Relaxed structures from a DFT study of these cases:
- tricarbonyl(trimethylenemethane)ruthenium adsorbed on a full inhibitor layer of aniline (bound by aniline → C6H6N* + ½ H2; 4.5 per nm²) on bare TiN(100)
- the reaction Ru(tmm)(CO)3 → Ru(tmm)(CO)2* + CO* (Ru(tmm)(CO)3 = tricarbonyl(trimethylenemethane)ruthenium) at a full inhibitor layer of aniline (bound by aniline → C6H6N* + ½ H2; 4.5 per nm²) on bare TiN(100)
- the reaction [C6H6N]* + Ru(tmm)(CO)3 → [C6H6N]Ru(tmm)(CO)2* + CO (Ru(tmm)(CO)3 = tricarbonyl(trimethylenemethane)ruthenium) at a full inhibitor layer of aniline (bound by aniline → C6H6N* + ½ H2; 4.5 per nm²) on bare TiN(100)
- tricarbonyl(trimethylenemethane)ruthenium adsorbed on a full inhibitor layer of aniline (bound by aniline → C6H6N* + ½ H2; 4.5 per nm²), less one molecule per cell, on bare TiN(100)
- the reaction Ru(tmm)(CO)3 → Ru(tmm)(CO)2* + CO* (Ru(tmm)(CO)3 = tricarbonyl(trimethylenemethane)ruthenium) at a full inhibitor layer of aniline (bound by aniline → C6H6N* + ½ H2; 4.5 per nm²), less one molecule per cell, on bare TiN(100)
- the reaction [C6H6N]* + Ru(tmm)(CO)3 → [C6H6N]Ru(tmm)(CO)2* + CO (Ru(tmm)(CO)3 = tricarbonyl(trimethylenemethane)ruthenium) at a full inhibitor layer of aniline (bound by aniline → C6H6N* + ½ H2; 4.5 per nm²), less one molecule per cell, on bare TiN(100)

They can include metastable forms and reference structures, such as a clean host or a free molecule. Learned potentials proposed many of the starting structures, and made any amorphous part.

A slab (C49H48N87O3RuTi80), relaxed in r2SCAN+rVV10 with the first 80 atoms held:
268
Lattice="13.3585 0 0 0 13.3585 0 0 0 30" pbc="T T F"
N 0 0 6
N 6.679 0 6
Ti 4.676 0.668 6
Ti 11.355 0.668 6
N 2.672 1.336 6
N 9.351 1.336 6
Ti 0.668 2.004 6
Ti 7.347 2.004 6
N 5.343 2.672 6
N 12.023 2.672 6
Ti 3.34 3.34 6
Ti 10.019 3.34 6
N 1.336 4.008 6
N 8.015 4.008 6
Ti 6.011 4.676 6
Ti 12.691 4.676 6
N 4.008 5.343 6
N 10.687 5.343 6
Ti 2.004 6.011 6
Ti 8.683 6.011 6
N 0 6.679 6
N 6.679 6.679 6
Ti 4.676 7.347 6
Ti 11.355 7.347 6
N 2.672 8.015 6
N 9.351 8.015 6
Ti 0.668 8.683 6
Ti 7.347 8.683 6
N 5.343 9.351 6
N 12.023 9.351 6
Ti 3.34 10.019 6
Ti 10.019 10.019 6
N 1.336 10.687 6
N 8.015 10.687 6
Ti 6.011 11.355 6
Ti 12.691 11.355 6
N 4.008 12.023 6
N 10.687 12.023 6
Ti 2.004 12.691 6
Ti 8.683 12.691 6
Ti 0 0 8.112
Ti 6.679 0 8.112
N 4.676 0.668 8.112
N 11.355 0.668 8.112
Ti 2.672 1.336 8.112
Ti 9.351 1.336 8.112
N 0.668 2.004 8.112
N 7.347 2.004 8.112
Ti 5.343 2.672 8.112
Ti 12.023 2.672 8.112
N 3.34 3.34 8.112
N 10.019 3.34 8.112
Ti 1.336 4.008 8.112
Ti 8.015 4.008 8.112
N 6.011 4.676 8.112
N 12.691 4.676 8.112
Ti 4.008 5.343 8.112
Ti 10.687 5.343 8.112
N 2.004 6.011 8.112
N 8.683 6.011 8.112
Ti 0 6.679 8.112
Ti 6.679 6.679 8.112
N 4.676 7.347 8.112
N 11.355 7.347 8.112
Ti 2.672 8.015 8.112
Ti 9.351 8.015 8.112
N 0.668 8.683 8.112
N 7.347 8.683 8.112
Ti 5.343 9.351 8.112
Ti 12.023 9.351 8.112
N 3.34 10.019 8.112
N 10.019 10.019 8.112
Ti 1.336 10.687 8.112
Ti 8.015 10.687 8.112
N 6.011 11.355 8.112
N 12.691 11.355 8.112
Ti 4.008 12.023 8.112
Ti 10.687 12.023 8.112
N 2.004 12.691 8.112
N 8.683 12.691 8.112
N 13.353 0.006 10.235
Ti 4.691 0.653 10.216
Ti 11.348 0.662 10.236
N 2.676 1.329 10.235
N 9.354 1.331 10.238
Ti 0.678 2.018 10.211
Ti 7.36 1.993 10.23
N 5.341 2.678 10.234
N 12.015 2.68 10.24
Ti 3.308 3.351 10.223
Ti 9.984 3.357 10.233
Ti 6.061 4.688 10.227
Ti 12.727 4.689 10.228
N 4.007 5.343 10.243
Ti 1.955 6.008 10.226
Ti 8.648 6.01 10.225
Ti 4.705 7.333 10.22
Ti 11.393 7.336 10.247
N 2.679 8.009 10.24
N 9.363 8.006 10.244
Ti 0.668 8.686 10.228
Ti 7.353 8.675 10.243
N 5.339 9.357 10.244
N 12.016 9.353 10.248
Ti 3.309 10.032 10.223
Ti 9.987 10.028 10.219
Ti 12.732 11.342 10.223
Ti 6.054 11.362 10.234
N 4.013 12.019 10.243
N 10.688 12.021 10.239
Ti 1.983 12.682 10.223
Ti 8.645 12.684 10.224
N 6.675 0.003 10.258
N 1.335 4.008 10.252
N 8.017 4.004 10.257
N 10.688 5.347 10.253
N 6.68 6.684 10.263
N 13.356 6.687 10.27
N 1.339 10.684 10.253
N 8.016 10.678 10.259
Ti 2.659 1.343 12.248
Ti 5.347 2.658 12.204
Ti 12.024 2.657 12.217
Ti 3.998 5.346 12.23
Ti 10.697 5.348 12.248
Ti 2.667 8.031 12.226
Ti 9.349 8.017 12.235
Ti 5.354 9.347 12.231
Ti 12.036 9.362 12.245
Ti 3.99 12.031 12.234
Ti 10.689 12.021 12.219
Ti 13.355 0 12.261
N 4.646 0.67 12.321
Ti 9.352 1.338 12.266
N 0.662 1.989 12.287
N 7.339 1.998 12.296
N 3.354 3.344 12.334
N 10.027 3.341 12.35
N 6.006 4.666 12.342
N 12.673 4.669 12.332
N 2.024 6.008 12.318
N 8.701 6.017 12.338
N 4.644 7.348 12.32
N 0.674 8.703 12.312
N 7.35 8.682 12.347
N 3.354 10.017 12.347
N 10.036 10.011 12.322
N 12.678 11.363 12.348
N 2.008 12.706 12.326
N 8.696 12.682 12.321
N 11.354 0.667 12.369
N 11.366 7.351 12.414
N 6.005 11.36 12.356
Ti 1.339 3.98 12.467
Ti 8.041 4.005 12.524
Ti 6.641 6.666 12.535
Ti 1.358 10.686 12.529
Ti 8.052 10.68 12.541
Ti 6.654 13.347 12.495
Ti -0.001 6.703 12.579
H 3.226 2.034 14.248
H 4.803 4.673 14.449
N 6.646 0.295 14.47
N 1.185 3.771 14.468
N 7.947 3.938 14.504
H 1.31 6.127 14.497
N 0.423 6.625 14.51
N 6.478 6.811 14.499
H 9.33 8.296 14.488
H 2.944 8.615 14.533
N 8.127 10.713 14.522
N 1.37 10.795 14.489
O 0.006 0.283 14.609
O 9.397 1.248 14.587
H 10.621 4.247 14.561
H 7.118 1.175 14.66
H 5.275 11.377 14.731
H 6.971 3.938 14.795
H 7.086 7.553 14.844
H 0.9 11.643 14.782
H 7.77 11.61 14.844
H 0.466 4.372 14.86
C 2.55 1.853 15.084
O 11.343 10.429 15.141
C 9.964 0.643 15.39
C 1.545 2.808 15.363
C 4.937 5.147 15.42
H 11.86 8.218 15.426
C 12.592 0.194 15.466
C 10.127 4.332 15.526
C 5.8 6.257 15.549
C 8.949 8.615 15.457
C 2.625 8.979 15.507
C 8.732 4.141 15.607
C 8.351 9.883 15.59
C 1.827 10.129 15.595
C 6.124 13.144 15.63
H 3.624 0.121 15.725
C 11.176 11.389 15.739
C 5.402 11.934 15.655
C 0.085 6.837 15.828
C 2.86 0.841 15.981
C 12.42 7.713 16.201
H 3.694 3.704 16.396
H 9.615 6.81 16.384
C 4.328 4.571 16.531
H 3.62 7.404 16.535
C 9.157 7.778 16.539
C 0.941 2.728 16.639
H 11.941 4.794 16.559
H 1.616 5.517 16.585
C 3.038 8.307 16.641
Ru 11.133 13.115 16.579
C 10.881 4.599 16.659
H 4.369 10.485 16.834
C 4.903 11.425 16.844
C 6.312 0.458 16.858
H 6.857 1.4 16.86
H 0.198 3.47 16.909
C 8.155 4.181 16.897
C 0.79 6.17 16.852
C 5.96 6.783 16.852
C 8.013 10.276 16.902
C 1.497 10.589 16.886
H 7.083 4.038 16.993
H 6.564 7.671 16.977
H 0.887 11.483 16.973
H 7.576 11.255 17.054
C 2.234 0.767 17.217
C 1.301 1.748 17.546
C 12.142 7.943 17.538
C 4.543 5.078 17.806
C 8.796 8.181 17.82
H 11.367 8.652 17.8
C 10.289 4.669 17.916
C 2.71 8.778 17.908
H 2.506 13.346 17.917
C 8.918 4.445 18.02
C 5.364 6.197 17.951
C 8.231 9.442 17.987
C 1.934 9.927 18.019
C 5.096 12.101 18.044
C 5.802 13.302 18.039
H 10.202 1.951 18.125
C 11.093 1.338 18.165
H 12.033 1.868 18.23
C 0.463 6.359 18.182
C 9.777 12.691 18.337
H 8.853 13.256 18.296
H 0.849 1.753 18.533
C 12.823 7.26 18.54
H 9.688 11.632 18.534
C 12.171 12.556 18.491
H 13.146 13.02 18.575
H 4.074 4.614 18.665
H 8.956 7.519 18.661
H 12.119 11.496 18.712
C 10.997 13.357 18.653
H 10.888 4.9 18.788
H 3.035 8.237 18.789
H 1.023 5.827 18.945
H 5.529 6.631 18.931
H 5.953 0.492 18.963
H 8.429 4.493 18.988
H 7.94 9.783 18.976
H 1.658 10.306 18.998
H 4.699 11.695 18.967
H 12.587 7.437 19.583

A slab (C42H42N87Ti80), relaxed in r2SCAN+rVV10 with the first 80 atoms held:
251
Lattice="13.3585 0 0 0 13.3585 0 0 0 27.5" pbc="T T F"
N 0 0 6
N 6.679 0 6
Ti 4.676 0.668 6
Ti 11.355 0.668 6
N 2.672 1.336 6
N 9.351 1.336 6
Ti 0.668 2.004 6
Ti 7.347 2.004 6
N 5.343 2.672 6
N 12.023 2.672 6
Ti 3.34 3.34 6
Ti 10.019 3.34 6
N 1.336 4.008 6
N 8.015 4.008 6
Ti 6.011 4.676 6
Ti 12.691 4.676 6
N 4.008 5.343 6
N 10.687 5.343 6
Ti 2.004 6.011 6
Ti 8.683 6.011 6
N 0 6.679 6
N 6.679 6.679 6
Ti 4.676 7.347 6
Ti 11.355 7.347 6
N 2.672 8.015 6
N 9.351 8.015 6
Ti 0.668 8.683 6
Ti 7.347 8.683 6
N 5.343 9.351 6
N 12.023 9.351 6
Ti 3.34 10.019 6
Ti 10.019 10.019 6
N 1.336 10.687 6
N 8.015 10.687 6
Ti 6.011 11.355 6
Ti 12.691 11.355 6
N 4.008 12.023 6
N 10.687 12.023 6
Ti 2.004 12.691 6
Ti 8.683 12.691 6
Ti 0 0 8.112
Ti 6.679 0 8.112
N 4.676 0.668 8.112
N 11.355 0.668 8.112
Ti 2.672 1.336 8.112
Ti 9.351 1.336 8.112
N 0.668 2.004 8.112
N 7.347 2.004 8.112
Ti 5.343 2.672 8.112
Ti 12.023 2.672 8.112
N 3.34 3.34 8.112
N 10.019 3.34 8.112
Ti 1.336 4.008 8.112
Ti 8.015 4.008 8.112
N 6.011 4.676 8.112
N 12.691 4.676 8.112
Ti 4.008 5.343 8.112
Ti 10.687 5.343 8.112
N 2.004 6.011 8.112
N 8.683 6.011 8.112
Ti 0 6.679 8.112
Ti 6.679 6.679 8.112
N 4.676 7.347 8.112
N 11.355 7.347 8.112
Ti 2.672 8.015 8.112
Ti 9.351 8.015 8.112
N 0.668 8.683 8.112
N 7.347 8.683 8.112
Ti 5.343 9.351 8.112
Ti 12.023 9.351 8.112
N 3.34 10.019 8.112
N 10.019 10.019 8.112
Ti 1.336 10.687 8.112
Ti 8.015 10.687 8.112
N 6.011 11.355 8.112
N 12.691 11.355 8.112
Ti 4.008 12.023 8.112
Ti 10.687 12.023 8.112
N 2.004 12.691 8.112
N 8.683 12.691 8.112
N 13.357 0.002 10.235
Ti 4.686 0.656 10.224
Ti 11.351 0.658 10.225
N 2.677 1.331 10.249
N 9.353 1.331 10.235
Ti 0.685 2.021 10.211
Ti 7.351 1.996 10.22
N 5.339 2.679 10.235
N 12.017 2.677 10.24
Ti 3.31 3.349 10.23
Ti 9.988 3.366 10.221
Ti 6.057 4.69 10.229
Ti 12.726 4.688 10.225
N 4.006 5.344 10.246
N 10.687 5.35 10.248
Ti 1.957 6.01 10.228
Ti 8.644 6.01 10.227
Ti 4.704 7.334 10.225
Ti 11.391 7.336 10.239
N 2.68 8.009 10.242
N 9.361 8.007 10.245
Ti 0.672 8.685 10.226
Ti 7.35 8.678 10.248
N 5.338 9.358 10.248
N 12.016 9.35 10.241
Ti 3.306 10.033 10.23
Ti 9.989 10.029 10.221
Ti 12.731 11.331 10.219
Ti 6.053 11.365 10.238
N 4.015 12.02 10.25
N 10.689 12.019 10.244
Ti 1.993 12.682 10.224
Ti 8.643 12.674 10.216
N 6.675 0.004 10.259
N 1.335 4.009 10.253
N 8.017 4.004 10.254
N 6.679 6.686 10.264
N 13.357 6.687 10.259
N 1.34 10.685 10.253
N 8.015 10.676 10.259
Ti 9.363 1.33 12.218
Ti 12.022 2.647 12.218
Ti 5.345 2.66 12.207
Ti 10.694 5.35 12.242
Ti 3.993 5.351 12.237
Ti 2.66 8.025 12.237
Ti 9.348 8.02 12.236
Ti 5.356 9.345 12.235
Ti 12.041 9.355 12.238
Ti 3.997 12.035 12.245
Ti 10.692 12.024 12.228
Ti 13.351 13.35 12.222
N 4.653 0.672 12.34
Ti 2.652 1.349 12.285
N 0.653 1.977 12.288
N 7.35 1.998 12.285
N 10.03 3.329 12.335
N 3.351 3.35 12.34
N 6.011 4.664 12.338
N 12.669 4.673 12.319
N 2.013 6.01 12.343
N 8.701 6.013 12.341
N 4.649 7.35 12.33
N 0.674 8.697 12.302
N 3.349 10.027 12.346
N 10.043 10.008 12.332
N 2.002 12.704 12.332
N 8.703 12.693 12.316
N 11.355 0.665 12.39
N 11.356 7.35 12.374
N 7.347 8.682 12.357
N 6.007 11.365 12.354
N 12.684 11.361 12.362
Ti 6.672 0.007 12.505
Ti 1.33 4.005 12.454
Ti 8.051 3.989 12.521
Ti 8.051 10.689 12.54
Ti 6.644 6.652 12.554
Ti 13.355 6.7 12.553
Ti 1.353 10.688 12.552
H 3.226 2.24 14.378
N 1.049 3.759 14.446
H 10.672 4.345 14.422
H 4.768 4.629 14.376
H 3.137 8.722 14.368
N 6.744 0.341 14.474
N 8.019 3.869 14.499
N 0.201 6.727 14.508
N 6.509 6.709 14.522
H 9.084 8.265 14.492
N 1.321 10.709 14.519
N 8.164 10.792 14.504
H 11.877 8.83 14.604
H 7.227 1.216 14.665
H 7.061 3.796 14.837
H 0.215 4.239 14.774
H 0.952 6.088 14.767
H 5.435 11.394 14.751
H 7.894 11.729 14.797
H 7.12 7.433 14.898
H 0.71 11.436 14.883
C 2.416 1.83 14.98
C 1.26 2.623 15.176
C 10.216 4.425 15.406
C 4.927 5.042 15.368
C 2.783 8.955 15.368
C 8.873 8.676 15.477
H 3.575 0.152 15.629
C 8.845 4.139 15.562
C 5.847 6.096 15.554
C 13.12 7.393 15.63
C 12.252 8.493 15.569
C 1.872 10.006 15.562
C 8.417 10.001 15.595
C 5.455 12.005 15.648
C 6.135 13.237 15.62
C 2.655 0.705 15.761
C 0.334 2.184 16.146
H 3.989 7.434 16.236
H 12.785 2.756 16.303
H 3.554 3.661 16.257
H 12.053 5.001 16.334
C 4.256 4.464 16.442
H 9.457 6.861 16.438
C 3.314 8.251 16.434
C 11.014 4.743 16.494
C 9.098 7.872 16.581
H 11.149 9.981 16.635
C 1.751 0.313 16.735
C 11.824 9.136 16.717
C 6.193 0.623 16.815
H 6.717 1.575 16.814
H 4.389 10.574 16.82
C 4.881 11.537 16.82
C 0.583 1.056 16.909
C 8.338 4.153 16.879
C 6.051 6.525 16.886
C 0.171 6.967 16.909
C 1.529 10.304 16.895
C 8.228 10.488 16.908
H 7.285 3.943 17.034
H 0.866 6.134 16.98
H 7.88 11.507 17.042
H 6.726 7.351 17.065
H 0.778 11.063 17.074
H 1.974 12.819 17.359
H 13.218 0.758 17.66
C 4.487 4.897 17.741
C 3.001 8.595 17.742
C 10.492 4.772 17.781
C 5.396 5.933 17.948
C 8.875 8.363 17.86
C 5.599 0.155 17.975
C 9.145 4.464 17.959
C 12.212 8.68 17.97
C 2.099 9.631 17.96
C 8.445 9.679 18.01
C 4.942 12.286 17.99
C 13.066 7.585 18.054
H 3.962 4.44 18.571
H 11.118 5.049 18.62
H 3.434 8.046 18.569
H 9.051 7.73 18.721
H 5.653 0.756 18.876
H 11.853 9.173 18.865
H 4.484 11.914 18.898
H 8.711 4.478 18.953
H 5.589 6.297 18.951
H 0.04 7.223 19.021
H 1.805 9.896 18.97
H 8.273 10.085 19.001

A slab (C42H42N87Ti80), relaxed in r2SCAN+rVV10 with the first 80 atoms held:
251
Lattice="13.3585 0 0 0 13.3585 0 0 0 27.5" pbc="T T F"
N 0 0 6
N 6.679 0 6
Ti 4.676 0.668 6
Ti 11.355 0.668 6
N 2.672 1.336 6
N 9.351 1.336 6
Ti 0.668 2.004 6
Ti 7.347 2.004 6
N 5.343 2.672 6
N 12.023 2.672 6
Ti 3.34 3.34 6
Ti 10.019 3.34 6
N 1.336 4.008 6
N 8.015 4.008 6
Ti 6.011 4.676 6
Ti 12.691 4.676 6
N 4.008 5.343 6
N 10.687 5.343 6
Ti 2.004 6.011 6
Ti 8.683 6.011 6
N 0 6.679 6
N 6.679 6.679 6
Ti 4.676 7.347 6
Ti 11.355 7.347 6
N 2.672 8.015 6
N 9.351 8.015 6
Ti 0.668 8.683 6
Ti 7.347 8.683 6
N 5.343 9.351 6
N 12.023 9.351 6
Ti 3.34 10.019 6
Ti 10.019 10.019 6
N 1.336 10.687 6
N 8.015 10.687 6
Ti 6.011 11.355 6
Ti 12.691 11.355 6
N 4.008 12.023 6
N 10.687 12.023 6
Ti 2.004 12.691 6
Ti 8.683 12.691 6
Ti 0 0 8.112
Ti 6.679 0 8.112
N 4.676 0.668 8.112
N 11.355 0.668 8.112
Ti 2.672 1.336 8.112
Ti 9.351 1.336 8.112
N 0.668 2.004 8.112
N 7.347 2.004 8.112
Ti 5.343 2.672 8.112
Ti 12.023 2.672 8.112
N 3.34 3.34 8.112
N 10.019 3.34 8.112
Ti 1.336 4.008 8.112
Ti 8.015 4.008 8.112
N 6.011 4.676 8.112
N 12.691 4.676 8.112
Ti 4.008 5.343 8.112
Ti 10.687 5.343 8.112
N 2.004 6.011 8.112
N 8.683 6.011 8.112
Ti 0 6.679 8.112
Ti 6.679 6.679 8.112
N 4.676 7.347 8.112
N 11.355 7.347 8.112
Ti 2.672 8.015 8.112
Ti 9.351 8.015 8.112
N 0.668 8.683 8.112
N 7.347 8.683 8.112
Ti 5.343 9.351 8.112
Ti 12.023 9.351 8.112
N 3.34 10.019 8.112
N 10.019 10.019 8.112
Ti 1.336 10.687 8.112
Ti 8.015 10.687 8.112
N 6.011 11.355 8.112
N 12.691 11.355 8.112
Ti 4.008 12.023 8.112
Ti 10.687 12.023 8.112
N 2.004 12.691 8.112
N 8.683 12.691 8.112
N 0.003 0.007 10.245
Ti 4.709 0.648 10.232
Ti 11.363 0.673 10.229
N 2.682 1.332 10.24
N 9.352 1.337 10.241
Ti 0.67 2.032 10.217
Ti 7.344 2.007 10.227
N 12.017 2.681 10.247
Ti 3.335 3.357 10.234
Ti 10.004 3.363 10.231
Ti 6.044 4.681 10.235
Ti 12.717 4.681 10.233
N 4.007 5.342 10.244
N 10.684 5.347 10.248
Ti 1.965 5.999 10.239
Ti 8.641 6.007 10.222
Ti 4.702 7.32 10.219
Ti 11.386 7.33 10.219
N 2.678 8.007 10.243
N 9.356 8.011 10.238
Ti 0.67 8.681 10.221
Ti 7.344 8.682 10.222
N 5.332 9.358 10.242
N 12.013 9.355 10.234
Ti 3.305 10.04 10.241
Ti 9.983 10.041 10.219
Ti 12.734 11.344 10.223
Ti 6.05 11.362 10.226
N 10.689 12.028 10.241
Ti 1.992 12.675 10.227
Ti 8.641 12.688 10.217
N 6.679 0.003 10.255
N 5.341 2.675 10.251
N 1.34 4.009 10.266
N 8.017 4.005 10.26
N 0.001 6.682 10.257
N 6.678 6.683 10.253
N 1.338 10.682 10.26
N 8.014 10.685 10.257
N 4.014 12.02 10.251
Ti 2.672 1.352 12.221
Ti 9.355 1.35 12.226
Ti 10.687 5.345 12.248
Ti 2.662 8.022 12.227
Ti 9.345 8.026 12.214
Ti 5.349 9.349 12.221
Ti 12.026 9.354 12.22
Ti 10.692 12.043 12.222
Ti 0.009 -0.001 12.26
N 4.676 0.674 12.341
N 0.676 1.995 12.265
N 7.342 1.99 12.291
Ti 12.012 2.648 12.28
Ti 5.358 2.65 12.273
N 10.034 3.345 12.345
N 6.011 4.683 12.329
N 12.663 4.69 12.319
Ti 4.011 5.333 12.261
N 4.663 7.367 12.308
N 11.34 7.369 12.317
N 0.668 8.669 12.29
N 7.346 8.671 12.292
N 10.022 10.025 12.334
N 6.001 11.329 12.329
Ti 3.996 12.021 12.271
N 8.705 12.707 12.339
N 11.357 0.67 12.355
N 3.352 3.333 12.365
N 2.009 6.013 12.379
N 8.693 6.03 12.354
N 3.338 10.016 12.378
N 12.675 11.364 12.354
N 2.014 12.705 12.352
Ti 1.357 3.993 12.478
Ti 8.016 4.004 12.5
Ti 6.659 6.697 12.522
Ti 13.327 6.697 12.513
Ti 1.336 10.674 12.519
Ti 8.056 10.678 12.534
Ti 6.677 13.351 12.504
H 3.928 6.318 14.209
H 5.448 3.621 14.316
H 10.598 6.481 14.334
H 4.07 13.196 14.372
N 1.016 3.745 14.479
N 8.107 3.678 14.462
N 6.567 6.75 14.502
N 13.265 6.763 14.518
N 8.026 10.468 14.492
N 1.029 10.554 14.486
N 6.732 13.192 14.474
H 0.51 4.607 14.687
H 3.272 9.099 14.687
H 10.673 10.159 14.714
H 0.143 11.004 14.697
H 9.051 3.718 14.834
H 7.071 10.65 14.8
H 7.687 13.16 14.818
C 0.265 2.674 14.892
H 0.791 7.045 14.939
H 7.434 7.044 14.948
H 1.947 1.328 15.032
H 11.737 3.717 14.993
C 0.863 1.409 15.094
C 12.219 2.746 15.06
C 5.866 3.023 15.123
C 4.357 5.936 15.133
C 11.036 6.075 15.241
C 4.483 12.683 15.237
C 0.105 0.304 15.448
C 11.47 1.626 15.432
C 7.253 3.111 15.369
C 5.699 6.25 15.437
C 5.882 12.696 15.422
C 12.41 6.29 15.486
C 10.104 9.695 15.513
C 8.698 9.795 15.49
C 12.077 0.393 15.618
H 10.4 1.734 15.585
C 2.67 9.132 15.592
C 1.489 9.899 15.6
H 0.613 12.726 15.639
H 3.94 2.449 15.84
H 2.488 5.14 15.788
H 11.5 12.884 15.918
C 5.005 2.451 16.046
H 9.143 5.445 16.007
C 3.501 5.389 16.079
H 2.565 12.275 16.075
C 10.202 5.544 16.218
C 3.633 12.239 16.239
H 11.839 8.99 16.545
C 7.719 2.603 16.599
C 10.76 9.07 16.565
C 7.993 9.215 16.567
H 6.908 9.266 16.567
C 6.372 12.182 16.642
H 4.062 7.973 16.726
H 8.776 2.689 16.835
C 6.114 6.02 16.767
C 12.885 5.968 16.776
C 3.131 8.524 16.751
C 0.804 10.015 16.828
H 7.444 12.175 16.81
H 13.265 10.625 16.868
H 0.571 6.159 17.009
H 7.137 6.258 17.038
C 5.485 1.938 17.243
C 3.94 5.151 17.372
C 4.133 11.755 17.44
C 6.848 2.03 17.511
C 10.705 5.17 17.456
C 10.051 8.543 17.636
C 8.661 8.618 17.623
C 5.513 11.721 17.624
C 12.053 5.402 17.727
C 5.252 5.485 17.707
C 2.425 8.623 17.944
H 4.812 1.474 17.952
C 1.256 9.378 17.971
H 3.278 4.71 18.106
H 10.054 4.744 18.21
H 3.46 11.392 18.205
H 7.239 1.644 18.446
H 8.086 8.201 18.443
H 10.573 8.058 18.451
H 5.929 11.335 18.548
H 12.462 5.144 18.697
H 5.615 5.306 18.713
H 2.791 8.132 18.837
H 0.694 9.483 18.893
